Relaxed structures from a DFT study of Al(CH3CH(CH2)CH3)2Cp adsorbed on Al/Rh-terminated RhAl(110)

They can include metastable forms and reference structures, such as a clean host or a free molecule. Learned potentials proposed many of the starting structures, and made any amorphous part.

A slab (Al57C13H23Rh56), relaxed in rev-vdW-DF2 with the first 56 atoms held:
149
Lattice="14.6469 0 0 -4.8823 12.0831 0 0 0 25" pbc="T T F"
Al 3.662 0 6
Al 10.985 0 6
Rh 1.221 0.863 6
Rh 8.544 0.863 6
Al 6.103 1.726 6
Al 13.426 1.726 6
Rh 3.662 2.589 6
Rh 10.985 2.589 6
Al 1.221 3.452 6
Al 8.544 3.452 6
Rh -1.221 4.315 6
Rh 6.103 4.315 6
Al 3.662 5.178 6
Al 10.985 5.178 6
Rh 1.221 6.042 6
Rh 8.544 6.042 6
Al -1.221 6.905 6
Al 6.103 6.905 6
Rh 3.662 7.768 6
Rh 10.985 7.768 6
Al 1.221 8.631 6
Al 8.544 8.631 6
Rh -1.221 9.494 6
Rh 6.103 9.494 6
Al -3.662 10.357 6
Al 3.662 10.357 6
Rh 1.221 11.22 6
Rh 8.544 11.22 6
Al 0 0 8.114
Al 7.323 0 8.114
Rh 4.882 0.863 8.114
Rh 12.206 0.863 8.114
Al 2.441 1.726 8.114
Al 9.765 1.726 8.114
Rh 0 2.589 8.114
Rh 7.323 2.589 8.114
Al 4.882 3.452 8.114
Al 12.206 3.452 8.114
Rh 2.441 4.315 8.114
Rh 9.765 4.315 8.114
Al 0 5.178 8.114
Al 7.323 5.178 8.114
Rh -2.441 6.042 8.114
Rh 4.882 6.042 8.114
Al 2.441 6.905 8.114
Al 9.765 6.905 8.114
Rh 0 7.768 8.114
Rh 7.323 7.768 8.114
Al -2.441 8.631 8.114
Al 4.882 8.631 8.114
Rh 2.441 9.494 8.114
Rh 9.765 9.494 8.114
Al 0 10.357 8.114
Al 7.323 10.357 8.114
Rh -2.441 11.22 8.114
Rh 4.882 11.22 8.114
Rh 1.24 0.86 10.224
Rh 8.544 0.864 10.18
Al 13.412 1.716 10.222
Rh 3.669 2.558 10.232
Rh 10.987 2.581 10.189
Al 1.234 3.462 10.232
Al 8.545 3.455 10.241
Rh -1.226 4.311 10.163
Rh 6.108 4.31 10.182
Al 3.665 5.176 10.234
Al 10.982 5.183 10.233
Rh 1.218 6.043 10.167
Rh 8.542 6.043 10.181
Al -1.226 6.904 10.226
Al 6.105 6.903 10.239
Rh 3.673 7.759 10.174
Rh 10.975 7.779 10.174
Al 1.229 8.622 10.226
Al 8.544 8.631 10.242
Rh -1.235 9.511 10.184
Rh 6.104 9.496 10.181
Al 3.664 10.351 10.231
Rh 1.212 11.239 10.181
Rh 8.542 11.224 10.187
Al 6.101 12.081 10.245
Al 3.658 0.007 10.292
Al 6.106 1.726 10.256
Al -3.661 10.361 10.259
Rh 9.773 4.319 12.243
Rh 2.438 4.353 12.229
Rh 4.89 6.041 12.248
Rh 12.193 6.05 12.23
Rh 0.001 7.753 12.225
Rh 7.319 7.765 12.246
Rh 2.455 9.489 12.228
Rh 4.878 11.213 12.244
Rh 12.212 0.863 12.269
Rh -0.04 2.615 12.257
Rh 7.335 2.594 12.252
Rh 9.756 9.498 12.254
Al 0.052 10.29 12.324
Al 0.016 0.021 12.363
Rh 4.897 0.832 12.373
Al 9.766 1.734 12.396
Al 4.879 3.465 12.368
Al 12.206 3.482 12.413
Al -0.026 5.179 12.368
Al 7.33 5.183 12.424
Al 2.446 6.921 12.408
Al 9.759 6.903 12.421
Al -2.445 8.605 12.377
Al 4.882 8.622 12.43
Al 7.319 10.344 12.394
Rh -2.392 11.195 12.382
Al 2.46 12.07 12.379
Al 2.353 1.811 12.616
H 12.296 0.862 14.347
C -1.355 11.116 14.448
C 4.234 1.27 14.539
C -2.526 11.931 14.536
C -0.177 12.009 14.457
C 2.751 1.278 14.611
Al 0.038 2.774 14.687
H 0.096 5.952 14.748
H -1.305 10.09 14.815
H 0.795 11.681 14.826
H 4.838 2.084 14.94
H -3.459 11.558 14.957
H 1.994 4.371 15.169
H 2.322 1.889 15.419
H 11.498 2.973 15.421
C 12.358 0.958 15.488
H 10.297 1.675 15.597
C 1.016 4.221 15.672
H 7.845 10.898 15.68
H 6.118 11.342 15.705
C 13.773 1.411 15.845
C 0.296 5.574 15.779
H -0.201 0.53 15.866
C 11.311 1.992 15.889
H -1.743 4.783 15.9
H 2.123 6.759 15.926
C 7.124 11.656 16.029
C -1.065 5.446 16.464
H -1.566 6.422 16.55
C 1.165 6.637 16.456
H 0.66 7.617 16.475
H 1.244 3.862 16.697
H 13.778 1.809 16.878
H 11.321 2.139 16.982
H 7.147 11.658 17.132
H -0.955 5.028 17.479
H 1.391 6.347 17.495

A slab (Al57C13H23Rh56), relaxed in rev-vdW-DF2 with the first 56 atoms held:
149
Lattice="14.6469 0 0 -4.8823 12.0831 0 0 0 25" pbc="T T F"
Al 3.662 0 6
Al 10.985 0 6
Rh 1.221 0.863 6
Rh 8.544 0.863 6
Al 6.103 1.726 6
Al 13.426 1.726 6
Rh 3.662 2.589 6
Rh 10.985 2.589 6
Al 1.221 3.452 6
Al 8.544 3.452 6
Rh -1.221 4.315 6
Rh 6.103 4.315 6
Al 3.662 5.178 6
Al 10.985 5.178 6
Rh 1.221 6.042 6
Rh 8.544 6.042 6
Al -1.221 6.905 6
Al 6.103 6.905 6
Rh 3.662 7.768 6
Rh 10.985 7.768 6
Al 1.221 8.631 6
Al 8.544 8.631 6
Rh -1.221 9.494 6
Rh 6.103 9.494 6
Al -3.662 10.357 6
Al 3.662 10.357 6
Rh 1.221 11.22 6
Rh 8.544 11.22 6
Al 0 0 8.114
Al 7.323 0 8.114
Rh 4.882 0.863 8.114
Rh 12.206 0.863 8.114
Al 2.441 1.726 8.114
Al 9.765 1.726 8.114
Rh 0 2.589 8.114
Rh 7.323 2.589 8.114
Al 4.882 3.452 8.114
Al 12.206 3.452 8.114
Rh 2.441 4.315 8.114
Rh 9.765 4.315 8.114
Al 0 5.178 8.114
Al 7.323 5.178 8.114
Rh -2.441 6.042 8.114
Rh 4.882 6.042 8.114
Al 2.441 6.905 8.114
Al 9.765 6.905 8.114
Rh 0 7.768 8.114
Rh 7.323 7.768 8.114
Al -2.441 8.631 8.114
Al 4.882 8.631 8.114
Rh 2.441 9.494 8.114
Rh 9.765 9.494 8.114
Al 0 10.357 8.114
Al 7.323 10.357 8.114
Rh -2.441 11.22 8.114
Rh 4.882 11.22 8.114
Al 3.659 0.003 10.235
Rh 1.216 0.868 10.182
Rh 8.549 0.867 10.163
Al 6.089 1.717 10.232
Al 13.425 1.724 10.241
Rh 3.655 2.62 10.232
Rh 10.983 2.598 10.189
Al 8.558 3.462 10.221
Rh -1.221 4.314 10.18
Rh 6.083 4.319 10.224
Al 10.987 5.18 10.245
Rh 1.229 6.022 10.182
Rh 8.546 6.038 10.187
Al -1.223 6.911 10.231
Rh 3.676 7.751 10.184
Rh 10.984 7.766 10.181
Al 1.212 8.639 10.226
Al 8.544 8.631 10.242
Rh -1.232 9.502 10.174
Rh 6.113 9.482 10.174
Al -3.663 10.359 10.239
Al 3.667 10.357 10.226
Rh 1.223 11.219 10.167
Rh 8.546 11.219 10.181
Al 6.106 12.079 10.233
Al 1.217 3.453 10.256
Al 3.666 5.172 10.291
Al 6.102 6.9 10.259
Rh 4.886 0.826 12.229
Rh 12.197 0.86 12.243
Rh -2.437 6.049 12.244
Rh -0.014 7.772 12.228
Rh 2.44 9.509 12.225
Rh 9.769 9.497 12.246
Rh -2.449 11.22 12.248
Rh 4.895 11.211 12.23
Rh -0.012 2.585 12.252
Rh 7.362 2.563 12.256
Rh 9.758 4.315 12.269
Al 2.389 6.971 12.323
Rh 7.332 7.764 12.254
Al 7.349 0 12.369
Al 2.444 1.714 12.368
Al 9.764 1.697 12.414
Al 12.204 3.445 12.396
Rh 2.426 4.346 12.373
Al -0.019 5.192 12.379
Al 7.307 5.158 12.362
Rh 4.832 6.067 12.382
Al 9.769 6.918 12.394
Al -2.441 8.64 12.43
Al 4.886 8.657 12.377
Al -0.006 10.34 12.407
Al 7.33 10.359 12.421
Al 9.758 12.079 12.424
Al 4.971 3.369 12.616
H 9.66 4.324 14.347
C 3.794 6.146 14.447
C 3.091 3.908 14.539
C 2.617 5.251 14.456
C 4.966 5.333 14.535
C 4.573 3.902 14.611
Al 7.275 2.409 14.686
H 2.346 11.317 14.747
H 1.645 5.578 14.827
H 3.742 7.173 14.814
H 2.488 3.093 14.939
H 5.898 5.708 14.957
H 5.321 0.808 15.162
H 10.467 2.221 15.429
H 5.001 3.295 15.422
C 9.597 4.232 15.488
H 11.661 3.526 15.6
C 6.296 0.96 15.669
H 10.945 5.938 15.701
H 9.216 6.373 15.671
C 8.184 3.772 15.845
C 2.138 11.693 15.777
H 9.055 0.409 15.915
C 10.649 3.205 15.893
H 7.508 4.65 15.871
H 0.314 10.502 15.909
C 9.94 5.621 16.025
C 1.268 10.625 16.445
H 1.775 9.646 16.465
C 3.494 11.823 16.471
H 3.999 10.848 16.556
H 6.064 1.317 16.694
H 8.182 3.37 16.877
H 10.641 3.062 16.987
H 9.914 5.623 17.127
H 8.258 0.154 17.487
H 1.035 10.911 17.484

A slab (Al57C13H23Rh56), relaxed in rev-vdW-DF2 with the first 56 atoms held:
149
Lattice="14.6469 0 0 -4.8823 12.0831 0 0 0 25" pbc="T T F"
Al 3.662 0 6
Al 10.985 0 6
Rh 1.221 0.863 6
Rh 8.544 0.863 6
Al 6.103 1.726 6
Al 13.426 1.726 6
Rh 3.662 2.589 6
Rh 10.985 2.589 6
Al 1.221 3.452 6
Al 8.544 3.452 6
Rh -1.221 4.315 6
Rh 6.103 4.315 6
Al 3.662 5.178 6
Al 10.985 5.178 6
Rh 1.221 6.042 6
Rh 8.544 6.042 6
Al -1.221 6.905 6
Al 6.103 6.905 6
Rh 3.662 7.768 6
Rh 10.985 7.768 6
Al 1.221 8.631 6
Al 8.544 8.631 6
Rh -1.221 9.494 6
Rh 6.103 9.494 6
Al -3.662 10.357 6
Al 3.662 10.357 6
Rh 1.221 11.22 6
Rh 8.544 11.22 6
Al 0 0 8.114
Al 7.323 0 8.114
Rh 4.882 0.863 8.114
Rh 12.206 0.863 8.114
Al 2.441 1.726 8.114
Al 9.765 1.726 8.114
Rh 0 2.589 8.114
Rh 7.323 2.589 8.114
Al 4.882 3.452 8.114
Al 12.206 3.452 8.114
Rh 2.441 4.315 8.114
Rh 9.765 4.315 8.114
Al 0 5.178 8.114
Al 7.323 5.178 8.114
Rh -2.441 6.042 8.114
Rh 4.882 6.042 8.114
Al 2.441 6.905 8.114
Al 9.765 6.905 8.114
Rh 0 7.768 8.114
Rh 7.323 7.768 8.114
Al -2.441 8.631 8.114
Al 4.882 8.631 8.114
Rh 2.441 9.494 8.114
Rh 9.765 9.494 8.114
Al 0 10.357 8.114
Al 7.323 10.357 8.114
Rh -2.441 11.22 8.114
Rh 4.882 11.22 8.114
Al 3.661 0.002 10.242
Al 10.998 0.007 10.229
Rh 1.223 0.866 10.183
Rh 8.534 0.89 10.217
Al 13.426 1.724 10.236
Rh 3.661 2.587 10.181
Rh 10.961 2.604 10.222
Al 1.22 3.453 10.239
Rh -1.221 4.317 10.182
Rh 6.112 4.295 10.187
Al 3.658 5.184 10.235
Rh 1.217 6.042 10.183
Rh 8.569 6.014 10.189
Al -1.22 6.905 10.24
Al 6.096 6.916 10.225
Rh 3.652 7.775 10.178
Rh 10.991 7.764 10.178
Al 1.218 8.631 10.241
Al 8.542 8.628 10.228
Rh -1.22 9.495 10.183
Rh 6.096 9.497 10.16
Al -3.658 10.356 10.238
Al 3.648 10.35 10.217
Rh 1.216 11.225 10.182
Rh 8.553 11.211 10.177
Al 6.101 1.728 10.257
Al 8.546 3.445 10.278
Al 10.991 5.178 10.256
Rh 12.229 0.849 12.232
Rh 0.002 2.591 12.247
Rh 2.436 4.321 12.244
Rh 4.869 6.058 12.23
Rh -0.001 7.768 12.246
Rh 7.327 7.768 12.219
Rh 2.446 9.498 12.24
Rh 9.765 9.492 12.238
Rh -2.44 11.22 12.247
Rh 4.911 11.203 12.235
Rh 4.88 0.861 12.254
Al 7.273 5.243 12.323
Rh -2.436 6.05 12.254
Al 2.437 1.729 12.422
Rh 7.317 2.642 12.382
Al 12.222 3.441 12.366
Al 4.848 3.47 12.38
Rh 9.745 4.294 12.376
Al 0.005 5.18 12.422
Al 2.444 6.911 12.423
Al 9.763 6.921 12.377
Al -2.443 8.639 12.418
Al 4.899 8.639 12.433
Al 7.312 10.337 12.395
Al 0.002 10.354 12.412
Al -4.871 12.078 12.406
Al 2.465 12.077 12.37
Al 9.796 1.652 12.562
C 7.591 3.665 14.421
C 8.867 4.42 14.432
C 7.893 2.27 14.511
C 9.937 3.471 14.487
C 9.376 2.08 14.65
H 7.934 10.393 14.666
Al 5.124 11.879 14.653
H 6.666 4.103 14.801
H 8.931 5.427 14.846
H 10.909 3.722 14.914
H 7.197 1.562 14.959
H 12.345 0.738 15.22
H 3.564 10.036 15.293
H 2.599 11.485 15.287
H 9.659 1.706 15.655
C 7.724 10.729 15.713
C 3.566 11.084 15.657
C 6.86 11.995 15.651
H 9.629 11.792 15.799
H 6.066 9.307 15.898
H 9.732 10.09 16.317
C 9.097 10.991 16.337
H 7.647 8.657 16.39
C 7.016 9.56 16.398
H 11.505 0.225 16.69
C 3.558 11.08 17.196
H 2.659 9.094 17.349
H 7.274 0.826 17.422
H 6.789 9.805 17.449
H 1.488 10.431 17.403
H 8.987 11.311 17.387
H 9.034 1.089 17.519
H 4.541 10.718 17.549
C 2.493 10.113 17.729
C 8.222 0.393 17.784
H 2.496 10.073 18.83
H 8.172 0.358 18.883

A slab (Al57C13H23Rh56), relaxed in rev-vdW-DF2 with the first 56 atoms held:
149
Lattice="14.6469 0 0 -4.8823 12.0831 0 0 0 25" pbc="T T F"
Al 3.662 0 6
Al 10.985 0 6
Rh 1.221 0.863 6
Rh 8.544 0.863 6
Al 6.103 1.726 6
Al 13.426 1.726 6
Rh 3.662 2.589 6
Rh 10.985 2.589 6
Al 1.221 3.452 6
Al 8.544 3.452 6
Rh -1.221 4.315 6
Rh 6.103 4.315 6
Al 3.662 5.178 6
Al 10.985 5.178 6
Rh 1.221 6.042 6
Rh 8.544 6.042 6
Al -1.221 6.905 6
Al 6.103 6.905 6
Rh 3.662 7.768 6
Rh 10.985 7.768 6
Al 1.221 8.631 6
Al 8.544 8.631 6
Rh -1.221 9.494 6
Rh 6.103 9.494 6
Al -3.662 10.357 6
Al 3.662 10.357 6
Rh 1.221 11.22 6
Rh 8.544 11.22 6
Al 0 0 8.114
Al 7.323 0 8.114
Rh 4.882 0.863 8.114
Rh 12.206 0.863 8.114
Al 2.441 1.726 8.114
Al 9.765 1.726 8.114
Rh 0 2.589 8.114
Rh 7.323 2.589 8.114
Al 4.882 3.452 8.114
Al 12.206 3.452 8.114
Rh 2.441 4.315 8.114
Rh 9.765 4.315 8.114
Al 0 5.178 8.114
Al 7.323 5.178 8.114
Rh -2.441 6.042 8.114
Rh 4.882 6.042 8.114
Al 2.441 6.905 8.114
Al 9.765 6.905 8.114
Rh 0 7.768 8.114
Rh 7.323 7.768 8.114
Al -2.441 8.631 8.114
Al 4.882 8.631 8.114
Rh 2.441 9.494 8.114
Rh 9.765 9.494 8.114
Al 0 10.357 8.114
Al 7.323 10.357 8.114
Rh -2.441 11.22 8.114
Rh 4.882 11.22 8.114
Rh 1.243 0.847 10.212
Rh 8.544 0.865 10.182
Al 13.414 1.717 10.218
Rh 3.667 2.564 10.226
Rh 10.987 2.58 10.19
Al 1.235 3.463 10.23
Al 8.545 3.453 10.242
Rh -1.228 4.314 10.16
Rh 6.108 4.312 10.181
Al 3.663 5.176 10.241
Al 10.983 5.18 10.233
Rh 1.222 6.038 10.173
Rh 8.542 6.041 10.181
Al -1.225 6.902 10.227
Al 6.107 6.906 10.239
Rh 3.673 7.761 10.175
Rh 10.975 7.775 10.174
Al 1.229 8.623 10.226
Al 8.542 8.63 10.242
Rh -1.235 9.51 10.185
Rh 6.103 9.498 10.183
Al 3.666 10.355 10.233
Rh 1.208 11.248 10.193
Rh 8.541 11.223 10.187
Al 3.658 0.004 10.277
Al 10.985 0 10.252
Al 6.105 1.729 10.259
Al -3.663 10.355 10.254
Rh -0.008 2.624 12.228
Rh 9.774 4.315 12.242
Rh 4.893 6.045 12.248
Rh 12.192 6.046 12.233
Rh 0.002 7.747 12.225
Rh 7.32 7.768 12.249
Rh 2.455 9.495 12.228
Rh 12.226 0.874 12.271
Rh 7.333 2.591 12.256
Rh 2.435 4.341 12.251
Rh 9.756 9.496 12.252
Al 0.052 10.284 12.322
Rh 4.879 11.216 12.251
Al 0.016 0.021 12.355
Rh 4.849 0.853 12.38
Al 9.773 1.731 12.404
Al 4.886 3.469 12.36
Al 12.221 3.477 12.417
Al -0.037 5.175 12.39
Al 7.335 5.185 12.424
Al 2.445 6.926 12.391
Al 9.756 6.901 12.423
Al -2.446 8.592 12.374
Al 4.884 8.627 12.434
Al 7.318 10.351 12.407
Rh -2.389 11.187 12.373
Al 2.454 12.076 12.387
Al 2.372 1.763 12.566
H 12.584 1.084 14.391
C -1.337 11.099 14.412
C -0.21 12.062 14.436
C 4.121 1.296 14.505
C -2.56 11.838 14.498
Al 0.671 2.663 14.627
C 2.624 1.216 14.653
H 2.461 4.49 14.714
H -1.225 10.08 14.786
H 0.764 11.791 14.847
H 4.673 2.135 14.929
H 0.331 5.861 14.912
H -3.456 11.397 14.934
H 12.181 3.378 15.305
C 1.649 4.223 15.438
H 2.571 6.847 15.418
C 12.692 1.258 15.514
H 10.783 2.32 15.6
H 2.338 1.603 15.651
C -0.47 1.484 15.814
C 0.888 5.502 15.809
H 0.032 0.5 15.86
C 11.844 2.479 15.85
H 7.822 11.188 15.875
H 6.197 11.919 15.9
C 1.839 6.632 16.214
C 7.252 12.081 16.178
H 2.196 3.867 16.339
H 1.294 7.565 16.431
H -0.89 4.495 16.596
H -0.378 1.906 16.835
H 11.91 2.706 16.928
C -0.149 5.246 16.904
H 2.408 6.348 17.116
H -0.691 6.169 17.164
H 12.194 0.08 17.276
H 0.343 4.874 17.82
